Relaxed structures from a DFT study of SiCl2SiCl3 adsorbed on Si-terminated hexagonal MoSi2(10-11)

They can include metastable forms and reference structures, such as a clean host or a free molecule. Learned potentials proposed many of the starting structures, and made any amorphous part.

A slab (Cl5Mo18Si44), relaxed in rev-vdW-DF2 with the first 27 atoms held:
67
Lattice="10.3614 0 0 -1.1248 10.3002 0 0 0 25" pbc="T T F"
Si 4.466 0.665 6
Si 9.451 2.389 6.018
Si 7.545 4.098 6
Si 2.169 5.822 6.018
Si 0.262 7.532 6
Si 5.248 9.255 6.018
Si 1.502 1.751 6.596
Si 4.58 5.184 6.596
Si 7.659 8.617 6.596
Si 7.383 1.099 7.139
Mo 5.476 2.832 7.148
Si 0.1 4.532 7.139
Mo 8.555 6.265 7.148
Si 3.179 7.965 7.139
Mo 1.273 9.699 7.148
Mo 9.818 0.487 7.717
Mo 2.536 3.92 7.717
Mo 5.614 7.354 7.717
Si 3.408 1.566 8.296
Mo 8.417 3.292 8.287
Si 6.487 4.999 8.296
Mo 1.134 6.726 8.287
Si -0.796 8.433 8.296
Mo 4.213 10.159 8.287
Si 0.491 2.657 8.839
Si 3.57 6.09 8.839
Si 6.649 9.524 8.839
Si 1.391 0.369 9.376
Si 6.367 2.102 9.424
Si 4.476 3.803 9.37
Si 9.454 5.534 9.434
Si 7.534 7.241 9.392
Si 2.159 8.97 9.428
Si 8.773 1.472 10.076
Si 1.502 4.9 10.051
Si 4.565 8.349 10.082
Mo 2.35 2.552 10.478
Mo 5.442 5.992 10.467
Mo 8.501 9.416 10.477
Si 4.272 0.831 10.585
Si 7.359 4.279 10.602
Si 0.067 7.704 10.621
Mo 9.785 3.621 11.146
Mo 6.703 0.196 11.179
Mo 2.517 7.047 11.15
Mo 5.261 3.044 11.609
Mo 1.061 9.921 11.615
Mo 8.352 6.492 11.738
Si 3.378 4.692 11.823
Si 6.466 8.165 11.841
Si 0.322 1.282 11.856
Si 7.675 2.395 12.219
Si 0.432 5.766 12.195
Si 3.454 9.272 12.239
Si 8.764 0.056 12.832
Si 3.23 1.739 12.836
Si 1.487 3.437 12.849
Si 6.14 5.116 12.799
Si 4.561 6.911 12.811
Si 9.382 8.715 12.829
Si 8.313 6.202 14.325
Cl 8.416 4.17 15.024
Cl 1.527 6.489 15.07
Cl 6.795 7.098 15.519
Si -0.363 6.969 15.84
Cl -0.343 9.006 16.195
Cl -0.502 6.058 17.673

A slab (Cl5Mo18Si44), relaxed in rev-vdW-DF2 with the first 27 atoms held:
67
Lattice="10.3614 0 0 -1.1248 10.3002 0 0 0 25" pbc="T T F"
Si 4.466 0.665 6
Si 9.451 2.389 6.018
Si 7.545 4.098 6
Si 2.169 5.822 6.018
Si 0.262 7.532 6
Si 5.248 9.255 6.018
Si 1.502 1.751 6.596
Si 4.58 5.184 6.596
Si 7.659 8.617 6.596
Si 7.383 1.099 7.139
Mo 5.476 2.832 7.148
Si 0.1 4.532 7.139
Mo 8.555 6.265 7.148
Si 3.179 7.965 7.139
Mo 1.273 9.699 7.148
Mo 9.818 0.487 7.717
Mo 2.536 3.92 7.717
Mo 5.614 7.354 7.717
Si 3.408 1.566 8.296
Mo 8.417 3.292 8.287
Si 6.487 4.999 8.296
Mo 1.134 6.726 8.287
Si -0.796 8.433 8.296
Mo 4.213 10.159 8.287
Si 0.491 2.657 8.839
Si 3.57 6.09 8.839
Si 6.649 9.524 8.839
Si 1.397 0.37 9.369
Si 6.374 2.1 9.434
Si 4.455 3.807 9.393
Si 9.441 5.536 9.428
Si 7.549 7.236 9.376
Si 2.163 8.969 9.424
Si 8.784 1.466 10.051
Si 1.486 4.916 10.082
Si 4.569 8.339 10.076
Mo 2.363 2.558 10.467
Mo 5.422 5.982 10.477
Mo 8.508 9.418 10.478
Si 4.28 0.845 10.602
Si 7.349 4.271 10.621
Si 0.069 7.697 10.585
Mo 6.707 0.187 11.146
Mo 9.799 3.613 11.151
Mo 2.499 7.063 11.179
Mo 8.344 6.487 11.615
Mo 1.057 9.911 11.608
Mo 5.273 3.058 11.739
Si 0.298 1.259 11.823
Si 3.388 4.731 11.842
Si 6.479 8.149 11.856
Si 7.714 2.333 12.195
Si 0.375 5.838 12.239
Si 3.471 9.262 12.219
Si 8.77 0.003 12.849
Si 3.061 1.683 12.8
Si 1.482 3.478 12.811
Si 6.303 5.28 12.83
Si 4.561 6.922 12.833
Si 9.388 8.605 12.836
Si 5.236 2.759 14.325
Cl 5.334 0.725 15.023
Cl 8.815 3.031 15.081
Cl 3.722 3.66 15.519
Si 6.924 3.519 15.842
Cl 6.952 5.556 16.196
Cl 6.774 2.611 17.676

A slab (Cl5Mo18Si44), relaxed in rev-vdW-DF2 with the first 27 atoms held:
67
Lattice="10.3614 0 0 -1.1248 10.3002 0 0 0 25" pbc="T T F"
Si 4.466 0.665 6
Si 9.451 2.389 6.018
Si 7.545 4.098 6
Si 2.169 5.822 6.018
Si 0.262 7.532 6
Si 5.248 9.255 6.018
Si 1.502 1.751 6.596
Si 4.58 5.184 6.596
Si 7.659 8.617 6.596
Si 7.383 1.099 7.139
Mo 5.476 2.832 7.148
Si 0.1 4.532 7.139
Mo 8.555 6.265 7.148
Si 3.179 7.965 7.139
Mo 1.273 9.699 7.148
Mo 9.818 0.487 7.717
Mo 2.536 3.92 7.717
Mo 5.614 7.354 7.717
Si 3.408 1.566 8.296
Mo 8.417 3.292 8.287
Si 6.487 4.999 8.296
Mo 1.134 6.726 8.287
Si -0.796 8.433 8.296
Mo 4.213 10.159 8.287
Si 0.491 2.657 8.839
Si 3.57 6.09 8.839
Si 6.649 9.524 8.839
Si 1.376 0.374 9.393
Si 6.362 2.103 9.428
Si 4.471 3.802 9.376
Si 9.446 5.535 9.424
Si 7.555 7.237 9.37
Si 2.171 8.967 9.434
Si 8.769 1.482 10.082
Si 1.49 4.905 10.076
Si 4.581 8.333 10.051
Mo 2.343 2.548 10.477
Mo 5.429 5.985 10.478
Mo 8.521 9.425 10.467
Si 4.271 0.837 10.621
Si 7.351 4.264 10.585
Si 0.076 7.712 10.602
Mo 2.502 7.054 11.145
Mo 6.721 0.18 11.151
Mo 9.781 3.629 11.179
Mo 5.265 3.054 11.615
Mo 8.34 6.477 11.608
Mo 1.069 9.924 11.738
Si 0.308 1.297 11.842
Si 6.456 8.125 11.822
Si 3.4 4.715 11.856
Si 7.657 2.405 12.239
Si 0.392 5.829 12.218
Si 3.511 9.198 12.195
Si 8.764 0.044 12.812
Si 3.223 1.846 12.83
Si 1.482 3.488 12.832
Si 6.309 5.172 12.837
Si 4.565 6.869 12.848
Si 9.219 8.549 12.799
Si 1.034 9.624 14.324
Cl 1.131 7.59 15.021
Cl 4.612 9.889 15.084
Cl 0.644 0.223 15.519
Si 3.845 0.084 15.841
Cl 3.877 2.122 16.188
Cl 2.564 9.481 17.677

A slab (Cl5Mo18Si44), relaxed in rev-vdW-DF2 with the first 27 atoms held:
67
Lattice="10.3614 0 0 -1.1248 10.3002 0 0 0 25" pbc="T T F"
Si 4.466 0.665 6
Si 9.451 2.389 6.018
Si 7.545 4.098 6
Si 2.169 5.822 6.018
Si 0.262 7.532 6
Si 5.248 9.255 6.018
Si 1.502 1.751 6.596
Si 4.58 5.184 6.596
Si 7.659 8.617 6.596
Si 7.383 1.099 7.139
Mo 5.476 2.832 7.148
Si 0.1 4.532 7.139
Mo 8.555 6.265 7.148
Si 3.179 7.965 7.139
Mo 1.273 9.699 7.148
Mo 9.818 0.487 7.717
Mo 2.536 3.92 7.717
Mo 5.614 7.354 7.717
Si 3.408 1.566 8.296
Mo 8.417 3.292 8.287
Si 6.487 4.999 8.296
Mo 1.134 6.726 8.287
Si -0.796 8.433 8.296
Mo 4.213 10.159 8.287
Si 0.491 2.657 8.839
Si 3.57 6.09 8.839
Si 6.649 9.524 8.839
Si 1.389 0.372 9.372
Si 6.362 2.09 9.425
Si 4.467 3.807 9.383
Si 9.453 5.543 9.428
Si 7.546 7.238 9.378
Si 2.162 8.975 9.425
Si 8.773 1.477 10.084
Si 1.488 4.907 10.076
Si 4.565 8.349 10.068
Mo 2.34 2.553 10.477
Si 7.376 4.246 10.53
Mo 5.412 5.985 10.533
Mo 8.504 9.426 10.475
Si 4.276 0.833 10.585
Si 0.069 7.707 10.585
Mo 6.705 0.193 11.181
Mo 9.791 3.623 11.186
Mo 2.485 7.061 11.161
Mo 5.266 3.036 11.617
Mo 8.354 6.48 11.614
Mo 1.058 9.919 11.605
Si 0.317 1.272 11.832
Si 3.369 4.687 11.834
Si 6.492 8.153 11.838
Si 7.677 2.39 12.235
Si 0.394 5.84 12.226
Si 3.447 9.27 12.24
Si 6.505 5.018 12.731
Si 4.52 6.976 12.739
Si 8.772 0.008 12.84
Si 3.219 1.72 12.817
Si 1.503 3.443 12.844
Si 9.396 8.612 12.825
Si 4.738 6.518 15.058
Cl 1.21 7.168 15.625
Cl 4.428 4.581 15.726
Cl 3.321 9.775 15.737
Cl 6.529 7.236 15.807
Si 3.097 7.773 16.189
Cl 3.282 7.54 18.217

A slab (Cl5Mo18Si44), relaxed in rev-vdW-DF2 with the first 27 atoms held:
67
Lattice="10.3614 0 0 -1.1248 10.3002 0 0 0 25" pbc="T T F"
Si 4.466 0.665 6
Si 9.451 2.389 6.018
Si 7.545 4.098 6
Si 2.169 5.822 6.018
Si 0.262 7.532 6
Si 5.248 9.255 6.018
Si 1.502 1.751 6.596
Si 4.58 5.184 6.596
Si 7.659 8.617 6.596
Si 7.383 1.099 7.139
Mo 5.476 2.832 7.148
Si 0.1 4.532 7.139
Mo 8.555 6.265 7.148
Si 3.179 7.965 7.139
Mo 1.273 9.699 7.148
Mo 9.818 0.487 7.717
Mo 2.536 3.92 7.717
Mo 5.614 7.354 7.717
Si 3.408 1.566 8.296
Mo 8.417 3.292 8.287
Si 6.487 4.999 8.296
Mo 1.134 6.726 8.287
Si -0.796 8.433 8.296
Mo 4.213 10.159 8.287
Si 0.491 2.657 8.839
Si 3.57 6.09 8.839
Si 6.649 9.524 8.839
Si 1.389 0.372 9.373
Si 6.362 2.09 9.426
Si 4.468 3.807 9.383
Si 9.453 5.543 9.428
Si 7.546 7.238 9.378
Si 2.162 8.976 9.425
Si 8.773 1.477 10.085
Si 1.488 4.906 10.075
Si 4.565 8.349 10.069
Mo 2.34 2.553 10.477
Si 7.376 4.246 10.53
Mo 5.412 5.984 10.534
Mo 8.504 9.426 10.475
Si 4.276 0.833 10.585
Si 0.068 7.708 10.584
Mo 6.706 0.192 11.182
Mo 9.791 3.623 11.186
Mo 2.483 7.062 11.157
Mo 5.266 3.036 11.617
Mo 8.354 6.48 11.614
Mo 1.058 9.919 11.605
Si 0.318 1.273 11.833
Si 3.368 4.687 11.834
Si 6.49 8.15 11.839
Si 7.677 2.39 12.235
Si 0.394 5.84 12.223
Si 3.447 9.267 12.241
Si 6.508 5.017 12.731
Si 4.513 6.974 12.74
Si 8.774 0.007 12.839
Si 3.219 1.72 12.817
Si 1.504 3.443 12.845
Si 9.397 8.611 12.826
Si 4.708 6.498 15.057
Cl 1.153 7.018 15.602
Cl 4.464 4.548 15.716
Cl 6.471 7.273 15.82
Cl 3.167 9.696 15.759
Si 3.014 7.683 16.187
Cl 3.19 7.433 18.212
